Relaxed structures: C2/c Nb2O5(100) on P21/m ZrSe3(001)

3 cells of Nb2O5(100) on 4 of ZrSe3(001), with [001] along [100]; the film is strained by +3.0% and −2.3% in the plane and −0.2% along its normal. The learned potential PET-MAD placed the film on the substrate, for up to three pairs of terminations. DFT then relaxed up to 6 Å on each side of the interface, with the rest of the substrate held and the rest of the film rigid, and the same atoms of each slab alone.

The interface (36 Nb, 90 O, 72 Se and 24 Zr atoms), relaxed in r2SCAN+rVV10:
222
Lattice="0 5.4177 0 -15.044 0 0 0 0 60.48" pbc="T T F"
Se -14.111 2.155 7.596
Se -10.35 2.155 7.596
Se -6.589 2.155 7.596
Se -2.828 2.155 7.596
Se -14.102 5.232 7.571
Se -10.341 5.232 7.571
Se -6.58 5.232 7.571
Se -2.819 5.232 7.571
Zr -12.226 0.978 9.217
Zr -8.465 0.978 9.217
Zr -4.704 0.978 9.217
Zr -0.943 0.978 9.217
Se -12.223 3.69 10.204
Se -8.462 3.69 10.204
Se -4.701 3.69 10.204
Se -0.94 3.69 10.204
Se -14.105 0.977 11.199
Se -10.344 0.977 11.199
Se -6.583 0.977 11.199
Se -2.822 0.977 11.199
Zr -14.104 3.688 12.185
Zr -10.343 3.688 12.185
Zr -6.582 3.688 12.185
Zr -2.821 3.688 12.185
Se -12.223 2.49 13.79
Se -8.462 2.49 13.79
Se -4.701 2.49 13.79
Se -0.94 2.49 13.79
Se -12.223 4.844 13.847
Se -8.462 4.844 13.847
Se -4.701 4.844 13.847
Se -0.94 4.844 13.847
Se -14.104 1.056 17.026
Se -10.343 1.056 17.026
Se -6.582 1.056 17.026
Se -2.821 1.056 17.026
Se -14.104 3.41 17.084
Se -10.343 3.41 17.084
Se -6.582 3.41 17.084
Se -2.821 3.41 17.084
Zr -12.223 2.211 18.688
Zr -8.462 2.211 18.688
Zr -4.701 2.211 18.688
Zr -0.94 2.211 18.688
Se -12.223 4.924 19.661
Se -8.462 4.924 19.661
Se -4.701 4.924 19.661
Se -0.94 4.924 19.661
Se -14.104 2.209 20.677
Se -10.343 2.209 20.677
Se -6.582 2.209 20.677
Se -2.821 2.209 20.677
Zr -14.104 4.922 21.649
Zr -10.343 4.922 21.649
Zr -6.582 4.922 21.649
Zr -2.821 4.922 21.649
Se -12.223 0.66 23.311
Se -8.462 0.66 23.311
Se -4.701 0.66 23.311
Se -0.94 0.66 23.311
Se -12.223 3.724 23.254
Se -8.462 3.724 23.254
Se -4.701 3.724 23.254
Se -0.94 3.724 23.254
Se -14.104 2.29 26.49
Se -10.343 2.29 26.49
Se -6.582 2.29 26.49
Se -2.821 2.29 26.49
Se -14.104 4.644 26.548
Se -10.343 4.644 26.548
Se -6.582 4.644 26.548
Se -2.821 4.644 26.548
Zr -12.223 3.445 28.152
Zr -8.462 3.445 28.152
Zr -4.701 3.445 28.152
Zr -0.94 3.445 28.152
Se -8.487 0.748 29.107
Se -4.686 0.736 29.092
Se -0.923 0.729 29.139
Se -12.229 0.742 29.152
Se -6.582 3.449 30.115
Se -2.819 3.439 30.134
Se -10.344 3.453 30.146
Se -14.103 3.441 30.155
Zr -6.578 0.745 31.055
Zr -2.832 0.723 31.099
Zr -10.333 0.758 31.128
Zr -14.104 0.729 31.151
Se -4.696 1.926 32.657
Se -0.966 1.936 32.699
Se -8.45 4.962 32.654
Se -4.761 4.995 32.706
Se -12.23 1.899 32.824
Se -8.387 1.89 32.777
Se -12.193 4.967 32.761
Se -0.965 5.009 32.843
O -14.349 0.916 35.389
O -4.138 3.556 35.44
O -9.536 0.787 35.48
O -14.222 3.627 35.475
O -4.431 0.835 35.62
O -9.137 3.508 35.563
O -6.987 0.436 35.978
O -1.818 0.791 35.983
O -11.692 3.316 35.965
Nb -8.178 2.032 36.191
Nb -13.18 2.087 36.206
Nb -3.17 2.099 36.241
O -6.61 3.133 36.212
Nb -5.487 4.726 36.217
Nb -0.437 4.82 36.179
O -1.713 3.474 36.336
Nb -10.502 4.783 36.27
O -11.953 0.606 36.462
O -8.683 2.091 38.016
O -13.756 2.245 38.013
O -4.962 4.845 38.028
O -14.934 4.972 37.998
O -3.702 2.139 38.054
O -9.905 4.797 38.066
O -11.523 1.382 39.372
O -6.498 1.389 39.397
O -1.491 1.391 39.398
O -12.138 4.094 39.395
O -7.139 4.091 39.388
O -2.102 4.097 39.373
Nb -13.119 2.626 39.758
Nb -8.104 2.623 39.759
Nb -3.073 2.634 39.78
Nb -10.55 5.337 39.778
Nb -5.53 5.34 39.779
Nb -0.508 5.339 39.752
O -13.96 0.774 40.544
O -14.712 3.484 40.543
O -8.952 0.766 40.554
O -3.935 0.766 40.552
O -9.695 3.466 40.554
O -4.677 3.478 40.551
O -12.2 2.466 41.672
O -7.185 2.466 41.672
O -2.17 2.466 41.672
O -11.46 5.175 41.667
O -6.445 5.175 41.667
O -1.43 5.175 41.667
Nb -13.056 0.606 42.456
Nb -8.041 0.606 42.456
Nb -3.026 0.606 42.456
Nb -10.602 3.313 42.452
Nb -5.588 3.313 42.452
Nb -0.573 3.313 42.452
O -14.653 1.843 42.839
O -9.639 1.843 42.839
O -4.624 1.843 42.839
O -14.017 4.55 42.835
O -9.002 4.55 42.835
O -3.988 4.55 42.835
O -12.407 1.07 44.19
O -7.392 1.07 44.19
O -2.377 1.07 44.19
O -11.251 3.786 44.185
O -6.236 3.786 44.185
O -1.222 3.786 44.185
O -14.659 0.31 45.537
O -9.644 0.31 45.537
O -4.629 0.31 45.537
O -14.014 3.018 45.537
O -8.999 3.018 45.537
O -3.985 3.018 45.537
Nb -13.058 1.542 45.922
Nb -8.043 1.542 45.922
Nb -3.029 1.542 45.922
Nb -10.6 4.251 45.917
Nb -5.585 4.251 45.917
Nb -0.571 4.251 45.917
O -11.46 2.394 46.705
O -6.446 2.394 46.705
O -1.431 2.394 46.705
O -12.199 5.096 46.704
O -7.184 5.096 46.704
O -2.17 5.096 46.704
O -13.967 1.378 47.819
O -8.952 1.378 47.819
O -3.938 1.378 47.819
O -14.707 4.086 47.825
O -9.692 4.086 47.825
O -4.678 4.086 47.825
Nb -10.55 2.209 48.595
Nb -5.535 2.209 48.595
Nb -0.521 2.209 48.595
Nb -13.106 4.916 48.594
Nb -8.092 4.916 48.594
Nb -3.077 4.916 48.594
O -11.515 0.75 48.992
O -6.5 0.75 48.992
O -1.486 0.75 48.992
O -12.145 3.458 48.995
O -7.13 3.458 48.995
O -2.116 3.458 48.995
O -14.95 2.685 50.342
O -9.935 2.685 50.342
O -4.92 2.685 50.342
O -13.723 5.398 50.341
O -8.708 5.398 50.341
O -3.693 5.398 50.341
Nb -13.201 0.057 52.147
Nb -8.186 0.057 52.147
Nb -3.172 0.057 52.147
Nb -10.466 2.766 52.146
Nb -5.451 2.766 52.146
Nb -0.436 2.766 52.146
O -11.944 1.503 52.25
O -6.929 1.503 52.25
O -1.915 1.503 52.25
O -11.708 4.214 52.25
O -6.693 4.214 52.25
O -1.679 4.214 52.25
O -14.468 1.261 52.902
O -9.454 1.261 52.902
O -4.439 1.261 52.902
O -14.198 3.968 52.9
O -9.183 3.968 52.9
O -4.169 3.968 52.9

The strained slab of C2/c Nb2O5(100) alone (36 Nb and 90 O atoms), relaxed in r2SCAN+rVV10:
126
Lattice="0 5.4177 0 -15.044 0 0 0 0 30.72" pbc="T T F"
O -14.219 0.901 6.627
O -4.269 3.478 6.557
O -9.432 0.683 6.669
O -14.394 3.612 6.792
O -4.329 0.757 6.895
O -9.166 3.395 6.854
O -11.782 3.455 7.027
O -1.699 1.044 7.124
O -6.932 0.416 7.228
Nb -13.16 2.144 7.449
Nb -3.176 2.167 7.439
Nb -8.151 2.021 7.519
Nb -5.459 4.725 7.485
Nb -10.496 4.824 7.484
Nb -0.47 4.915 7.465
O -6.622 3.113 7.637
O -1.9 3.746 7.633
O -11.839 0.749 7.764
O -8.724 2.04 9.32
O -3.669 2.163 9.272
O -13.729 2.274 9.263
O -9.929 4.777 9.301
O -4.926 4.846 9.296
O -14.935 5.011 9.267
O -11.52 1.369 10.641
O -7.134 4.076 10.645
O -2.094 4.086 10.645
O -6.494 1.374 10.655
O -1.494 1.383 10.669
O -12.131 4.087 10.666
Nb -13.111 2.618 11.023
Nb -8.099 2.611 11.036
Nb -3.074 2.621 11.023
Nb -10.539 5.323 11.025
Nb -5.526 5.325 11.04
Nb -0.509 5.333 11.034
O -8.947 0.749 11.821
O -13.959 0.769 11.807
O -3.932 0.759 11.81
O -14.707 3.477 11.804
O -9.689 3.459 11.817
O -4.673 3.464 11.81
O -12.195 2.456 12.936
O -7.181 2.456 12.936
O -2.166 2.456 12.936
O -11.455 5.165 12.93
O -6.441 5.165 12.93
O -1.426 5.165 12.93
Nb -13.052 0.595 13.72
Nb -8.037 0.595 13.72
Nb -3.022 0.595 13.72
Nb -10.598 3.303 13.716
Nb -5.583 3.303 13.716
Nb -0.569 3.303 13.716
O -14.649 1.833 14.103
O -9.634 1.833 14.103
O -4.62 1.833 14.103
O -14.013 4.54 14.099
O -8.998 4.54 14.099
O -3.983 4.54 14.099
O -11.247 3.776 15.449
O -6.232 3.776 15.449
O -1.218 3.776 15.449
O -12.402 1.06 15.453
O -7.388 1.06 15.453
O -2.373 1.06 15.453
O -14.655 0.3 16.801
O -9.64 0.3 16.801
O -4.625 0.3 16.801
O -14.01 3.008 16.801
O -8.995 3.008 16.801
O -3.981 3.008 16.801
Nb -13.054 1.532 17.186
Nb -8.039 1.532 17.186
Nb -3.024 1.532 17.186
Nb -10.596 4.241 17.181
Nb -5.581 4.241 17.181
Nb -0.566 4.241 17.181
O -11.456 2.384 17.969
O -6.441 2.384 17.969
O -1.427 2.384 17.969
O -12.195 5.086 17.968
O -7.18 5.086 17.968
O -2.165 5.086 17.968
O -13.963 1.368 19.083
O -8.948 1.368 19.083
O -3.933 1.368 19.083
O -14.703 4.076 19.089
O -9.688 4.076 19.089
O -4.673 4.076 19.089
Nb -10.546 2.199 19.858
Nb -5.531 2.199 19.858
Nb -0.516 2.199 19.858
Nb -13.102 4.906 19.858
Nb -8.088 4.906 19.858
Nb -3.073 4.906 19.858
O -11.511 0.74 20.256
O -6.496 0.74 20.256
O -1.481 0.74 20.256
O -12.141 3.447 20.259
O -7.126 3.447 20.259
O -2.111 3.447 20.259
O -14.945 2.675 21.605
O -9.931 2.675 21.605
O -4.916 2.675 21.605
O -13.719 5.388 21.604
O -8.704 5.388 21.604
O -3.689 5.388 21.604
Nb -13.197 0.047 23.411
Nb -8.182 0.047 23.411
Nb -3.167 0.047 23.411
Nb -10.461 2.756 23.41
Nb -5.447 2.756 23.41
Nb -0.432 2.756 23.41
O -11.94 1.493 23.514
O -6.925 1.493 23.514
O -1.911 1.493 23.514
O -11.704 4.204 23.514
O -6.689 4.204 23.514
O -1.674 4.204 23.514
O -14.464 1.251 24.166
O -9.449 1.251 24.166
O -4.434 1.251 24.166
O -14.194 3.958 24.163
O -9.179 3.958 24.163
O -4.164 3.958 24.163
